Relaxed structures: Fm-3m KF(100) on Ia-3 Lu2O3(100)

8 cells of KF(100) on 1 of Lu2O3(100), with [010] along [001]; the film is strained by −3.0% and −3.0% in the plane and +1.2% along its normal. The learned potential PET-MAD placed the film on the substrate, for up to three pairs of terminations. DFT then relaxed up to 6 Å on each side of the interface, with the rest of the substrate held and the rest of the film rigid, and the same atoms of each slab alone.

The interface (56 F, 56 K, 64 Lu and 96 O atoms), relaxed in r2SCAN+rVV10:
272
Lattice="10.2395 0 0 0 10.2395 0 0 0 53.76" pbc="T T F"
O 8.641 6.395 6.689
Lu 4.771 7.437 7.894
Lu 9.754 7.615 7.896
Lu 7.916 5.096 8.145
Lu 2.535 0.127 8.231
O 1.357 8.552 8.626
O 6.37 6.756 8.845
O 3.85 1.578 8.865
O 9.248 3.618 8.903
O 3.634 6.191 8.953
O 4.071 9.027 8.989
O 8.786 9.011 8.979
O 6.956 0.855 9.117
O 6.459 3.995 9.333
O 1.242 1.13 9.426
O 9.104 6.34 9.461
Lu 5.287 0.431 10.119
Lu 7.758 2.461 10.078
Lu 5.215 5.334 10.307
Lu 2.547 7.615 10.293
Lu 7.63 7.798 10.333
Lu 10.178 9.929 10.298
Lu 2.668 2.428 10.39
Lu 10.121 4.731 10.444
O 1.131 6.339 11.299
O 6.14 9.032 11.346
O 9.194 1.216 11.383
O 4.031 3.875 11.351
O 1.57 9.105 11.606
O 3.576 1.097 11.682
O 1.256 3.55 11.677
O 8.688 4.011 11.727
O 6.685 6.244 11.666
O 6.373 1.624 11.753
O 3.877 6.683 11.769
O 8.98 8.693 11.818
Lu 7.64 0.053 12.548
Lu 2.584 5.116 12.559
Lu 4.822 2.536 12.899
Lu 9.899 2.548 12.907
Lu 0.331 7.689 12.891
Lu 5.445 7.681 12.89
Lu 7.667 5.125 13.246
Lu 2.564 10.225 13.226
O 1.23 1.562 14.032
O 6.349 3.558 14.032
O 9.01 6.682 14.032
O 3.89 8.678 14.032
O 8.678 1.11 14.152
O 3.558 4.01 14.152
O 1.562 6.229 14.152
O 6.682 9.13 14.152
O 4.01 1.23 14.484
O 9.13 3.89 14.484
O 6.229 6.349 14.484
O 1.11 9.01 14.484
Lu 0 0.339 15.482
Lu 2.56 2.56 15.482
Lu 7.68 2.56 15.482
Lu 5.12 4.78 15.482
Lu 0 5.459 15.482
Lu 2.56 7.68 15.482
Lu 7.68 7.68 15.482
Lu 5.12 9.9 15.482
O 6.229 1.23 16.48
O 1.11 3.89 16.48
O 4.01 6.349 16.48
O 9.13 9.01 16.48
O 1.562 1.11 16.812
O 6.682 4.01 16.812
O 8.678 6.229 16.812
O 3.558 9.13 16.812
O 9.01 1.562 16.932
O 3.89 3.558 16.932
O 1.23 6.682 16.932
O 6.349 8.678 16.932
Lu 7.68 0 17.703
Lu 2.56 5.12 17.703
Lu 0.339 2.56 18.042
Lu 5.459 2.56 18.042
Lu 4.78 7.68 18.042
Lu 9.9 7.68 18.042
Lu 2.56 0 18.381
Lu 7.68 5.12 18.381
O 3.89 1.562 19.152
O 9.01 3.558 19.152
O 6.349 6.682 19.152
O 1.23 8.678 19.152
O 6.682 1.11 19.272
O 1.562 4.01 19.272
O 3.558 6.229 19.272
O 8.678 9.13 19.272
O 1.11 1.23 19.604
O 6.229 3.89 19.604
O 9.13 6.349 19.604
O 4.01 9.01 19.604
Lu 5.12 0.339 20.602
Lu 2.56 2.56 20.602
Lu 7.68 2.56 20.602
Lu 0 4.78 20.602
Lu 5.12 5.459 20.602
Lu 2.56 7.68 20.602
Lu 7.68 7.68 20.602
Lu 0 9.9 20.602
O 9.13 1.23 21.6
O 4.01 3.89 21.6
O 1.11 6.349 21.6
O 6.229 9.01 21.6
O 3.558 1.11 21.932
O 8.678 4.01 21.932
O 6.682 6.229 21.932
O 1.562 9.13 21.932
O 6.349 1.562 22.052
O 1.23 3.558 22.052
O 3.89 6.682 22.052
O 9.01 8.678 22.052
Lu 7.67 0.016 22.816
Lu 2.572 5.111 22.809
Lu 4.781 2.55 23.161
Lu 9.9 2.566 23.156
Lu 0.348 7.69 23.166
Lu 5.433 7.693 23.163
Lu 7.68 5.146 23.515
Lu 2.595 10.191 23.502
O 1.243 1.524 24.2
O 6.349 3.591 24.246
O 1.571 6.232 24.338
O 3.89 8.637 24.308
O 8.649 1.148 24.403
O 3.557 3.977 24.375
O 9.016 6.692 24.416
O 6.663 9.154 24.388
O 4.069 1.19 24.712
O 9.113 3.916 24.737
O 6.236 6.378 24.722
O 1.096 9.009 24.685
Lu 0.166 5.481 25.637
Lu 0.031 0.315 25.659
Lu 2.58 2.459 25.672
Lu 7.674 2.631 25.683
Lu 5.059 4.857 25.692
Lu 7.607 7.841 25.658
Lu 2.538 7.703 25.874
Lu 4.99 9.822 25.876
O 1.173 3.857 26.532
O 9.049 9.115 26.63
O 3.834 6.2 26.669
O 6.199 1.219 26.909
O 1.466 1.144 26.991
O 6.618 4.056 27.043
O 3.445 9.162 27.035
O 8.888 1.733 27.242
O 3.837 3.409 27.2
O 1.119 6.596 27.162
O 6.424 8.684 27.195
Lu 7.744 10.212 27.782
Lu 2.435 5.04 27.894
Lu 0.42 2.504 28.097
Lu 5.508 2.758 28.093
K 4.641 7.67 28.744
K 1.589 9.432 29.007
O 1.25 3.98 29.295
F 3.757 5.273 29.629
F 7.862 0.017 29.866
F 0.333 1.369 29.888
F 5.805 2.607 30.202
F 3.321 0.149 30.647
K 8.445 7.726 30.572
K 2.809 2.539 30.681
K 8.509 2.566 30.748
K 5.911 5.228 30.917
F 8.423 5.108 31.006
K 0.71 5.667 30.964
F 5.974 7.714 30.988
F 0.59 8.102 30.991
K 5.651 10.182 31.004
K 3.077 10.163 33.213
F 3.186 2.636 33.323
F 8.296 2.549 33.365
F 5.778 0.06 33.545
F 0.696 5.146 33.544
F 5.763 5.093 33.522
K 5.757 7.71 33.549
F 8.337 7.711 33.504
K 0.69 7.837 33.499
K 8.378 10.217 33.531
K 0.638 2.593 33.592
K 5.727 2.567 33.593
K 3.223 5.204 33.6
K 8.358 5.176 33.564
F 0.612 0.136 33.735
F 3.23 7.675 33.689
K 0.651 0.033 36.218
F 3.211 0.033 36.218
K 5.771 0.033 36.218
F 8.331 0.033 36.218
F 0.651 2.592 36.218
K 3.211 2.592 36.218
F 5.771 2.592 36.218
K 8.331 2.592 36.218
K 0.651 5.152 36.218
F 3.211 5.152 36.218
K 5.771 5.152 36.218
F 8.331 5.152 36.218
F 0.651 7.712 36.218
K 3.211 7.712 36.218
F 5.771 7.712 36.218
K 8.331 7.712 36.218
F 0.651 0.033 38.889
K 3.211 0.033 38.889
F 5.771 0.033 38.889
K 8.331 0.033 38.889
K 0.651 2.592 38.889
F 3.211 2.592 38.889
K 5.771 2.592 38.889
F 8.331 2.592 38.889
F 0.651 5.152 38.889
K 3.211 5.152 38.889
F 5.771 5.152 38.889
K 8.331 5.152 38.889
K 0.651 7.712 38.889
F 3.211 7.712 38.889
K 5.771 7.712 38.889
F 8.331 7.712 38.889
K 0.651 0.033 41.56
F 3.211 0.033 41.56
K 5.771 0.033 41.56
F 8.331 0.033 41.56
F 0.651 2.592 41.56
K 3.211 2.592 41.56
F 5.771 2.592 41.56
K 8.331 2.592 41.56
K 0.651 5.152 41.56
F 3.211 5.152 41.56
K 5.771 5.152 41.56
F 8.331 5.152 41.56
F 0.651 7.712 41.56
K 3.211 7.712 41.56
F 5.771 7.712 41.56
K 8.331 7.712 41.56
F 0.657 0.039 44.241
K 3.22 0.04 44.234
F 5.777 0.039 44.241
K 8.339 0.04 44.234
K 0.66 2.599 44.234
F 3.217 2.599 44.241
K 5.779 2.599 44.234
F 8.337 2.599 44.241
F 0.657 5.159 44.241
K 3.22 5.159 44.234
F 5.777 5.159 44.241
K 8.339 5.159 44.234
K 0.66 7.719 44.234
F 3.217 7.719 44.241
K 5.779 7.719 44.234
F 8.337 7.719 44.241
K 0.651 0.032 46.911
F 3.21 0.032 46.887
K 5.77 0.032 46.911
F 8.329 0.032 46.887
F 0.65 2.592 46.887
K 3.21 2.592 46.911
F 5.769 2.592 46.887
K 8.33 2.592 46.911
K 0.651 5.152 46.911
F 3.21 5.152 46.887
K 5.77 5.152 46.911
F 8.329 5.152 46.887
F 0.65 7.712 46.887
K 3.21 7.712 46.911
F 5.769 7.712 46.887
K 8.33 7.712 46.911

The strained slab of Fm-3m KF(100) alone (56 F and 56 K atoms), relaxed in r2SCAN+rVV10:
112
Lattice="10.2395 0 0 0 10.2395 0 0 0 30.24" pbc="T T F"
K 0.693 0.044 7.102
F 3.249 0.043 7.124
K 5.809 0.043 7.102
F 8.37 0.044 7.12
F 0.692 2.607 7.123
K 3.254 2.601 7.097
F 5.811 2.602 7.118
K 8.372 2.604 7.097
K 0.696 5.167 7.101
F 3.256 5.162 7.124
K 5.815 5.16 7.093
F 8.372 5.164 7.118
F 0.691 7.726 7.12
K 3.248 7.721 7.096
F 5.809 7.723 7.116
K 8.373 7.72 7.094
F 0.7 0.042 9.778
K 3.26 0.037 9.789
F 5.819 0.038 9.779
K 8.382 0.039 9.781
K 0.7 2.601 9.786
F 3.258 2.596 9.774
K 5.818 2.601 9.778
F 8.377 2.602 9.779
F 0.698 5.162 9.779
K 3.26 5.158 9.79
F 5.819 5.159 9.774
K 8.379 5.16 9.785
K 0.701 7.72 9.784
F 3.259 7.718 9.774
K 5.817 7.716 9.78
F 8.377 7.718 9.774
K 0.7 0.041 12.455
F 3.26 0.041 12.455
K 5.819 0.041 12.455
F 8.379 0.041 12.455
F 0.7 2.601 12.455
K 3.26 2.601 12.455
F 5.819 2.601 12.455
K 8.379 2.601 12.455
K 0.7 5.161 12.455
F 3.26 5.161 12.455
K 5.819 5.161 12.455
F 8.379 5.161 12.455
F 0.7 7.721 12.455
K 3.26 7.721 12.455
F 5.819 7.721 12.455
K 8.379 7.721 12.455
F 0.7 0.041 15.126
K 3.26 0.041 15.126
F 5.819 0.041 15.126
K 8.379 0.041 15.126
K 0.7 2.601 15.126
F 3.26 2.601 15.126
K 5.819 2.601 15.126
F 8.379 2.601 15.126
F 0.7 5.161 15.126
K 3.26 5.161 15.126
F 5.819 5.161 15.126
K 8.379 5.161 15.126
K 0.7 7.721 15.126
F 3.26 7.721 15.126
K 5.819 7.721 15.126
F 8.379 7.721 15.126
K 0.7 0.041 17.797
F 3.26 0.041 17.797
K 5.819 0.041 17.797
F 8.379 0.041 17.797
F 0.7 2.601 17.797
K 3.26 2.601 17.797
F 5.819 2.601 17.797
K 8.379 2.601 17.797
K 0.7 5.161 17.797
F 3.26 5.161 17.797
K 5.819 5.161 17.797
F 8.379 5.161 17.797
F 0.7 7.721 17.797
K 3.26 7.721 17.797
F 5.819 7.721 17.797
K 8.379 7.721 17.797
F 0.706 0.048 20.477
K 3.268 0.048 20.471
F 5.826 0.048 20.477
K 8.388 0.048 20.471
K 0.708 2.608 20.471
F 3.266 2.608 20.477
K 5.828 2.608 20.471
F 8.386 2.608 20.477
F 0.706 5.168 20.477
K 3.268 5.168 20.471
F 5.826 5.168 20.477
K 8.388 5.168 20.471
K 0.708 7.728 20.471
F 3.266 7.728 20.477
K 5.828 7.728 20.471
F 8.386 7.728 20.477
K 0.699 0.041 23.147
F 3.258 0.041 23.124
K 5.819 0.041 23.147
F 8.378 0.041 23.124
F 0.698 2.6 23.124
K 3.259 2.601 23.147
F 5.818 2.6 23.124
K 8.379 2.601 23.147
K 0.699 5.161 23.147
F 3.258 5.16 23.124
K 5.819 5.161 23.147
F 8.378 5.16 23.124
F 0.698 7.72 23.124
K 3.259 7.721 23.147
F 5.818 7.72 23.124
K 8.379 7.721 23.147

The interface (56 F, 56 K, 64 Lu and 96 O atoms), relaxed in r2SCAN+rVV10:
272
Lattice="10.2395 0 0 0 10.2395 0 0 0 53.76" pbc="T T F"
O 6.517 3.846 6.505
O 8.832 6.405 6.503
Lu 7.676 5.127 7.645
Lu 5.659 2.553 7.739
Lu 9.704 7.688 7.741
Lu 2.559 0.004 8.131
O 3.798 1.747 8.526
O 1.325 8.504 8.526
O 6.686 1.093 8.815
O 9.054 3.707 8.799
O 6.299 6.54 8.796
O 8.674 9.147 8.813
O 1.27 1.055 9.306
O 6.228 3.75 9.344
O 9.127 6.491 9.342
O 3.849 9.192 9.306
Lu 7.818 2.479 10.038
Lu 7.538 7.766 10.036
Lu 5.226 0.359 10.147
Lu 10.132 9.886 10.147
Lu 2.593 2.447 10.232
Lu 2.527 7.798 10.233
Lu 9.99 4.841 10.264
Lu 5.369 5.402 10.264
O 9.189 1.201 11.229
O 3.978 3.891 11.183
O 1.143 6.353 11.182
O 6.17 9.043 11.229
O 3.575 1.12 11.512
O 1.203 3.571 11.479
O 3.92 6.671 11.478
O 1.545 9.122 11.512
O 8.62 3.979 11.594
O 6.742 6.266 11.592
O 6.389 1.565 11.659
O 8.974 8.679 11.659
Lu 7.679 0.001 12.441
Lu 2.561 5.123 12.37
Lu 4.814 2.562 12.75
Lu 9.9 2.554 12.758
Lu 0.304 7.681 12.75
Lu 5.458 7.688 12.757
Lu 2.559 0 13.105
Lu 7.678 5.121 13.145
O 1.23 1.562 13.893
O 6.349 3.558 13.893
O 9.01 6.682 13.893
O 3.89 8.678 13.893
O 8.678 1.11 14.013
O 3.558 4.01 14.013
O 1.562 6.229 14.013
O 6.682 9.13 14.013
O 4.01 1.23 14.345
O 9.13 3.89 14.345
O 6.229 6.349 14.345
O 1.11 9.01 14.345
Lu 0 0.339 15.343
Lu 2.56 2.56 15.343
Lu 7.68 2.56 15.343
Lu 5.12 4.78 15.343
Lu 0 5.459 15.343
Lu 2.56 7.68 15.343
Lu 7.68 7.68 15.343
Lu 5.12 9.9 15.343
O 6.229 1.23 16.341
O 1.11 3.89 16.341
O 4.01 6.349 16.341
O 9.13 9.01 16.341
O 1.562 1.11 16.673
O 6.682 4.01 16.673
O 8.678 6.229 16.673
O 3.558 9.13 16.673
O 9.01 1.562 16.793
O 3.89 3.558 16.793
O 1.23 6.682 16.793
O 6.349 8.678 16.793
Lu 7.68 0 17.563
Lu 2.56 5.12 17.563
Lu 0.339 2.56 17.903
Lu 5.459 2.56 17.903
Lu 4.78 7.68 17.903
Lu 9.9 7.68 17.903
Lu 2.56 0 18.242
Lu 7.68 5.12 18.242
O 3.89 1.562 19.012
O 9.01 3.558 19.012
O 6.349 6.682 19.012
O 1.23 8.678 19.012
O 6.682 1.11 19.133
O 1.562 4.01 19.133
O 3.558 6.229 19.133
O 8.678 9.13 19.133
O 1.11 1.23 19.465
O 6.229 3.89 19.465
O 9.13 6.349 19.465
O 4.01 9.01 19.465
Lu 5.12 0.339 20.463
Lu 2.56 2.56 20.463
Lu 7.68 2.56 20.463
Lu 0 4.78 20.463
Lu 5.12 5.459 20.463
Lu 2.56 7.68 20.463
Lu 7.68 7.68 20.463
Lu 0 9.9 20.463
O 9.13 1.23 21.461
O 4.01 3.89 21.461
O 1.11 6.349 21.461
O 6.229 9.01 21.461
O 3.558 1.11 21.793
O 8.678 4.01 21.793
O 6.682 6.229 21.793
O 1.562 9.13 21.793
O 6.349 1.562 21.913
O 1.23 3.558 21.913
O 3.89 6.682 21.913
O 9.01 8.678 21.913
Lu 2.56 5.12 22.632
Lu 7.68 0 22.651
Lu 4.763 2.539 23.029
Lu 9.93 2.557 23.037
Lu 0.358 7.702 23.03
Lu 5.429 7.683 23.037
Lu 2.561 0 23.369
Lu 7.68 5.12 23.418
O 1.255 1.56 24.142
O 3.866 8.681 24.143
O 8.695 1.093 24.233
O 3.487 3.963 24.177
O 1.634 6.278 24.178
O 6.663 9.148 24.234
O 6.309 3.58 24.27
O 9.052 6.659 24.27
O 4.049 1.193 24.562
O 9.077 3.871 24.601
O 6.283 6.369 24.6
O 1.073 9.047 24.562
Lu 7.682 2.382 25.487
Lu 4.875 4.837 25.454
Lu 0.246 5.404 25.455
Lu 7.678 7.858 25.485
Lu 0.074 0.363 25.636
Lu 5.048 9.879 25.639
Lu 2.666 2.471 25.713
Lu 2.456 7.77 25.715
O 1.138 3.797 26.417
O 3.985 6.444 26.418
O 6.369 1.063 26.498
O 8.992 9.178 26.491
O 3.974 3.673 26.912
O 1.149 6.567 26.913
O 1.519 1.141 26.985
O 3.605 9.098 26.987
O 8.935 1.724 27.097
O 6.429 8.515 27.099
Lu 7.683 -0.001 27.691
Lu 2.562 5.12 27.833
Lu 0.463 2.554 28.055
Lu 4.662 7.685 28.056
O 1.503 3.932 29.151
O 3.625 6.306 29.151
F 7.689 10.236 29.832
F 9.922 2.059 30.04
F 5.45 8.17 30.045
K 5.026 0.211 30.889
K 7.633 2.621 30.924
K 7.753 7.621 30.928
K 0.14 10.023 30.866
K 0.152 5.086 30.975
K 4.998 5.16 30.968
K 2.609 2.672 31.061
F 7.694 5.122 31.142
K 2.547 7.57 31.071
F 2.581 0.001 31.283
F 5.175 2.639 31.273
F 10.214 7.604 31.273
F 2.576 5.119 31.716
F 5.189 0 33.694
F 10.211 0.014 33.688
F 7.742 2.522 33.691
K 7.698 5.128 33.75
F 7.656 7.733 33.691
K 2.579 0.007 33.822
K 5.122 2.619 33.817
K 0.035 7.637 33.815
K 7.701 0.008 33.915
F 2.558 2.538 33.913
K 0.046 2.561 33.881
F 10.223 5.07 33.899
F 5.173 5.186 33.898
F 2.601 7.715 33.911
K 5.113 7.693 33.882
K 2.579 5.127 34.053
K 0.016 0.011 36.533
F 2.576 0.011 36.533
K 5.136 0.011 36.533
F 7.696 0.011 36.533
F 0.016 2.571 36.533
K 2.576 2.571 36.533
F 5.136 2.571 36.533
K 7.696 2.571 36.533
K 0.016 5.131 36.533
F 2.576 5.131 36.533
K 5.136 5.131 36.533
F 7.696 5.131 36.533
F 0.016 7.691 36.533
K 2.576 7.691 36.533
F 5.136 7.691 36.533
K 7.696 7.691 36.533
F 0.016 0.011 39.204
K 2.576 0.011 39.204
F 5.136 0.011 39.204
K 7.696 0.011 39.204
K 0.016 2.571 39.204
F 2.576 2.571 39.204
K 5.136 2.571 39.204
F 7.696 2.571 39.204
F 0.016 5.131 39.204
K 2.576 5.131 39.204
F 5.136 5.131 39.204
K 7.696 5.131 39.204
K 0.016 7.691 39.204
F 2.576 7.691 39.204
K 5.136 7.691 39.204
F 7.696 7.691 39.204
K 0.016 0.011 41.875
F 2.576 0.011 41.875
K 5.136 0.011 41.875
F 7.696 0.011 41.875
F 0.016 2.571 41.875
K 2.576 2.571 41.875
F 5.136 2.571 41.875
K 7.696 2.571 41.875
K 0.016 5.131 41.875
F 2.576 5.131 41.875
K 5.136 5.131 41.875
F 7.696 5.131 41.875
F 0.016 7.691 41.875
K 2.576 7.691 41.875
F 5.136 7.691 41.875
K 7.696 7.691 41.875
K 2.584 0.018 44.549
K 7.704 0.018 44.549
K 0.025 2.578 44.549
K 5.144 2.578 44.549
K 2.584 5.138 44.549
K 7.704 5.138 44.549
K 0.025 7.697 44.549
K 5.144 7.697 44.549
F 0.022 0.018 44.556
F 5.142 0.018 44.556
F 2.582 2.578 44.556
F 7.702 2.578 44.556
F 0.022 5.138 44.556
F 5.142 5.138 44.556
F 2.582 7.697 44.556
F 7.702 7.697 44.556
K 0.015 0.011 47.225
F 2.575 0.01 47.202
K 5.135 0.011 47.225
F 7.694 0.01 47.202
F 0.015 2.57 47.202
K 2.575 2.571 47.225
F 5.134 2.57 47.202
K 7.695 2.571 47.225
K 0.015 5.13 47.225
F 2.575 5.13 47.202
K 5.135 5.13 47.225
F 7.694 5.13 47.202
F 0.015 7.69 47.202
K 2.575 7.69 47.225
F 5.134 7.69 47.202
K 7.695 7.69 47.225
